Relaxed surfaces of Sr2TiGeO6 (Fm-3m)

Miller indices refer to the conventional cell with roughly a = 7.7 Å. A slab's termination, or an adsorbate's site, needn't be the most stable one. Unless it was free, the lattice is the bulk crystal's, which may come from another functional.

A (311) slab (10 Ge, 60 O, 20 Sr and 10 Ti atoms), relaxed in r2SCAN:
100
Lattice="9.4362 0 0 3.1454 10.4321 0 0 0 27.0151" pbc="T T F"
O 8.508 0.288 6.755
Ti 0.343 0.135 7.88
O 1.737 1.533 8.026
Sr 6.536 0.96 8.199
O 3.366 6.354 8.328
O 8.921 8.654 8.295
O 7.323 3.525 8.39
Sr 7.936 6.073 8.357
O 4.084 8.922 8.36
O 4.574 2.792 8.9
Ge 3.19 1.742 9.028
Ge 4.731 7.197 8.964
O 6.387 7.888 9.126
Sr 11.11 7.891 9.307
O 3.912 0.185 9.353
O 8.743 0.442 9.394
O 10.096 5.412 9.441
O 5.619 5.485 9.419
Sr 9.45 2.968 9.593
Ti 7.997 8.929 9.769
Ti 6.348 3.829 9.87
Sr 3.19 4.829 10.395
O 2.424 2.255 10.547
O 6.998 2.05 10.624
O 8.611 7.297 10.622
O 9.493 9.969 10.567
O 7.842 4.712 10.749
O 4.129 7.438 10.675
Sr 4.768 9.92 10.778
Ge 9.478 5.689 11.143
Ge 7.878 0.483 11.182
O 11.039 6.664 11.641
O 11.83 9.298 11.642
O 9.419 1.455 11.713
O 5.299 3.956 11.734
Sr 6.325 6.631 11.745
Sr 4.755 1.382 11.801
O 10.248 4.082 11.792
O 6.967 9.204 11.788
Ti 3.14 7.591 12.37
Ti 1.552 2.414 12.46
Sr 9.41 8.55 12.826
O 2.361 0.727 12.914
O 7.166 0.664 12.936
Sr 7.814 3.298 12.905
O 8.772 5.968 12.901
O 3.904 5.93 12.955
O 4.681 8.582 13.041
O 3.105 3.33 13.101
Ge 4.718 4.268 13.508
Ge 6.291 9.484 13.508
O 6.331 5.206 13.915
O 7.901 10.386 13.975
O 5.533 2.605 14.061
O 10.101 2.567 14.114
Sr 1.622 5.237 14.11
O 7.076 7.809 14.101
O 11.706 7.872 14.079
Sr 3.171 10.418 14.189
Ti 6.297 0.944 14.645
Ti 7.884 6.121 14.555
O 8.624 4.454 15.223
Sr 4.681 7.154 15.214
O 5.614 9.763 15.227
Sr 3.112 1.904 15.271
O 4.137 4.579 15.281
O 9.453 7.08 15.302
O 7.833 1.872 15.375
O 10.188 9.669 15.373
Ge 10.994 8.052 15.833
Ge 9.394 2.846 15.872
Sr 7.814 9.047 16.237
O 5.307 1.097 16.34
O 1.594 3.824 16.266
O 0.825 1.239 16.393
O 2.438 6.486 16.391
O 3.088 8.998 16.448
O 7.012 6.28 16.468
Sr 6.246 3.707 16.62
Ti 3.089 4.707 17.145
Ti 4.585 10.038 17.246
Sr 9.422 5.568 17.422
O 3.818 3.05 17.596
O 8.776 3.123 17.574
O 10.129 8.094 17.621
Sr 7.762 0.644 17.708
O 5.524 8.35 17.662
O 3.049 0.647 17.889
Ge 6.246 6.793 17.987
Ge 4.705 1.338 18.051
O 4.862 5.743 18.115
O 2.113 5.01 18.625
O 6.07 2.181 18.688
Sr 1.5 2.462 18.658
O 8.498 10.045 18.655
O 3.66 10.314 18.72
Sr 2.9 7.575 18.816
O 7.699 7.002 18.989
Ti 9.094 8.401 19.135
O 10.365 8.247 20.26

A (311) slab (5 Ge, 30 O, 10 Sr and 5 Ti atoms), relaxed in r2SCAN with the first 20 atoms held:
50
Lattice="5.448 0 0 -2.724 9.0345 0 0 0 26.4434" pbc="T T F"
Ti 0 0 11.185
O 0 5.762 11.738
O 1.383 1.251 11.774
O 4.065 1.251 11.774
Sr 2.724 5.749 11.765
Ge 2.724 2.464 12.346
O 1.383 3.677 12.918
O 4.065 3.677 12.918
Sr 0 8.213 12.927
O 2.724 8.2 12.954
Ti 0 4.928 13.508
Sr 0 1.643 14.088
O 2.724 1.655 14.061
O -1.383 6.179 14.097
O 1.383 6.179 14.097
Ge 2.724 7.392 14.669
Sr 2.724 4.107 15.25
O -1.383 8.605 15.241
O 1.383 8.605 15.241
O 0 4.094 15.277
Ge 0 1.838 7.681
O 1.381 2.869 8.35
O 4.067 2.869 8.35
Sr 2.724 7.394 8.414
O 0 7.567 8.368
Ti 2.724 4.012 9.001
O 0 0.751 9.304
O -1.404 5.395 9.401
O 1.404 5.395 9.401
Sr 2.724 0.75 9.468
Ge 0 6.587 9.889
Sr 0 3.348 10.599
O -1.362 7.789 10.631
O 1.362 7.789 10.631
O 2.724 3.304 10.672
Ti 2.724 0.819 15.876
O 1.37 2.134 16.396
O 4.078 2.134 16.396
Sr 0 6.626 16.373
O 2.724 6.586 16.412
Ge 0 3.227 17.104
Sr 0 0.019 17.648
O 2.724 0.079 17.575
O -1.34 4.51 17.664
O 1.34 4.51 17.664
Ti 2.724 5.681 17.996
Sr 2.724 2.336 18.606
O 0 2.283 18.658
O -1.978 7.037 19.119
O 1.978 7.037 19.119

A (210) slab (6 Ge, 36 O, 12 Sr and 6 Ti atoms), relaxed in r2SCAN:
60
Lattice="7.7046 0 0 -3.8523 8.614 0 0 0 25.7368" pbc="T T F"
O 0.789 5.651 7.299
Sr 1.725 7.872 7.738
O 3.299 3.914 7.761
O -1.993 5.079 8.543
O 3.98 0.816 8.635
O -0.234 0.97 8.59
Ge 3.942 5.138 8.726
Ti -0.172 5.364 8.685
Sr 1.98 2.311 8.997
O 3.461 6.789 9.069
Sr 5.676 2.525 9.431
O 0.074 6.874 9.641
O 0.285 4.077 9.981
Ti -0.024 0.105 10.147
O -1.959 8.561 10.23
Ge 3.806 0.04 10.269
O 3.814 4.509 10.411
O 1.886 8.602 10.441
O 3.763 1.776 11.061
O 0.037 1.711 11.198
Sr 1.963 6.086 11.232
Sr -1.981 6.116 11.285
O 5.838 3.476 11.819
Ge 0.025 3.439 11.944
Ti 3.811 3.391 12.026
O -0.118 7.892 12.046
O 1.917 3.476 12.072
O 3.897 7.615 12.053
O -0.031 5.21 12.605
Sr 1.851 0.867 12.857
Sr 5.854 0.856 12.88
O 3.884 5.127 13.132
O 3.97 2.445 13.69
O -0.045 2.722 13.684
Ti 0.041 6.946 13.711
O 1.936 6.861 13.665
Ge 3.827 6.898 13.793
O -1.986 6.861 13.918
O 7.667 0.012 14.539
Sr -1.872 4.221 14.452
Sr 1.89 4.25 14.504
O 0.09 8.561 14.676
O 1.966 1.735 15.295
O 0.039 5.827 15.326
Ge 3.899 1.683 15.468
O 5.811 1.776 15.507
Ti 0.024 1.618 15.589
O 3.567 6.26 15.756
O 3.778 3.463 16.095
Sr -1.823 7.811 16.306
O 0.391 3.548 16.668
Sr 1.872 8.025 16.74
Ge -0.09 5.199 17.011
O 0.234 0.753 17.147
O 3.725 0.907 17.102
Ti 4.025 4.973 17.052
O -1.859 5.258 17.194
Sr 2.127 2.465 17.999
O 0.553 6.423 17.976
O 3.064 4.686 18.437

A (211) slab (7 Ge, 42 O, 14 Sr and 7 Ti atoms), relaxed in r2SCAN:
70
Lattice="5.448 0 0 0 13.3448 0 0 0 26.4333" pbc="T T F"
O 5.374 5.75 7.315
O 5.37 12.372 7.35
Sr 5.373 3.551 8.38
Sr 5.368 10.157 8.38
O 2.647 3.551 8.643
O 2.648 10.241 8.606
Ti 5.371 0.097 8.691
Ge 5.367 6.766 8.653
O 1.249 7.832 9.114
O 4.021 7.814 9.108
O 1.337 1.153 9.192
O 3.96 1.156 9.194
Ge 2.647 2.326 9.944
Ti 2.646 9.03 9.887
O 5.371 5.586 10.034
Sr 2.646 5.576 10.129
O 5.371 12.184 10.057
Sr 2.647 12.268 10.16
O 1.275 3.293 10.889
O 4.016 3.295 10.89
O 1.252 10.023 10.868
O 4.053 10.014 10.861
O 2.647 1.108 11.586
Ge 5.371 11.088 11.641
Sr 5.37 1.178 11.699
Ti 5.37 4.409 11.672
O 2.646 7.725 11.66
Sr 5.371 7.809 11.681
O 1.294 5.556 12.441
O 3.999 5.556 12.441
O 1.256 12.218 12.396
O 4.034 12.214 12.394
Ti 2.645 0 13.217
Sr 2.647 3.379 13.244
Ge 2.646 6.672 13.217
Sr 2.647 9.965 13.189
O 5.371 10.033 13.171
O 5.371 3.312 13.262
O 1.256 1.127 14.037
O 4.034 1.131 14.039
O 1.294 7.789 13.992
O 3.999 7.788 13.992
Sr 5.37 12.167 14.734
Ge 5.371 2.257 14.793
Sr 5.371 5.535 14.752
O 2.646 5.62 14.773
Ti 5.37 8.936 14.762
O 2.647 12.237 14.847
O 4.016 10.05 15.544
O 1.275 10.052 15.545
O 1.252 3.322 15.565
O 4.053 3.331 15.572
Sr 2.647 1.077 16.274
Sr 2.646 7.769 16.304
O 5.371 1.161 16.376
O 5.371 7.759 16.4
Ti 2.646 4.314 16.546
Ge 2.647 11.019 16.489
O 1.337 12.191 17.242
O 3.96 12.189 17.24
O 1.249 5.512 17.319
O 4.021 5.53 17.325
Ti 5.371 13.248 17.742
O 2.648 3.103 17.828
Ge 5.367 6.578 17.78
O 2.647 9.793 17.79
Sr 5.368 3.187 18.054
Sr 5.373 9.794 18.053
O 5.37 0.972 19.083
O 5.374 7.595 19.118

A (110) slab (4 Ge, 24 O, 8 Sr and 4 Ti atoms), relaxed in r2SCAN:
40
Lattice="5.448 0 0 0 7.7046 0 0 0 26.3383" pbc="T T F"
O 1.686 0 8.05
O 4.069 3.852 7.951
Sr 2.835 1.97 8.974
Sr 2.835 5.734 8.974
Ti 0.328 0 9.143
O 0.027 1.918 9.102
O 0.027 5.787 9.102
Ge 5.31 3.852 9.18
O 1.489 3.852 10.083
O 3.906 0 10.301
O 1.242 0 10.734
O 4.233 3.852 10.656
Ge 2.785 0 11.776
O 2.71 1.91 11.814
Sr 5.443 1.917 11.804
Ti 2.7 3.852 11.846
O 2.71 5.794 11.814
Sr 5.443 5.788 11.804
O 4.233 0 13.002
O 1.168 3.852 13.009
O 1.556 0 13.329
O 3.939 3.852 13.337
Ti 0.024 0 14.492
O 0.014 1.942 14.524
Sr 2.729 1.935 14.535
O 0.014 5.763 14.524
Sr 2.729 5.769 14.535
Ge 5.387 3.852 14.563
O 1.482 3.852 15.604
O 3.939 0 15.683
O 4.266 3.852 16.037
O 1.235 0 16.255
Ge 2.862 0 17.158
O 2.697 1.935 17.236
Ti 2.396 3.852 17.195
O 2.697 5.77 17.236
Sr 5.337 1.882 17.364
Sr 5.337 5.823 17.364
O 1.038 3.852 18.289
O 4.103 0 18.388
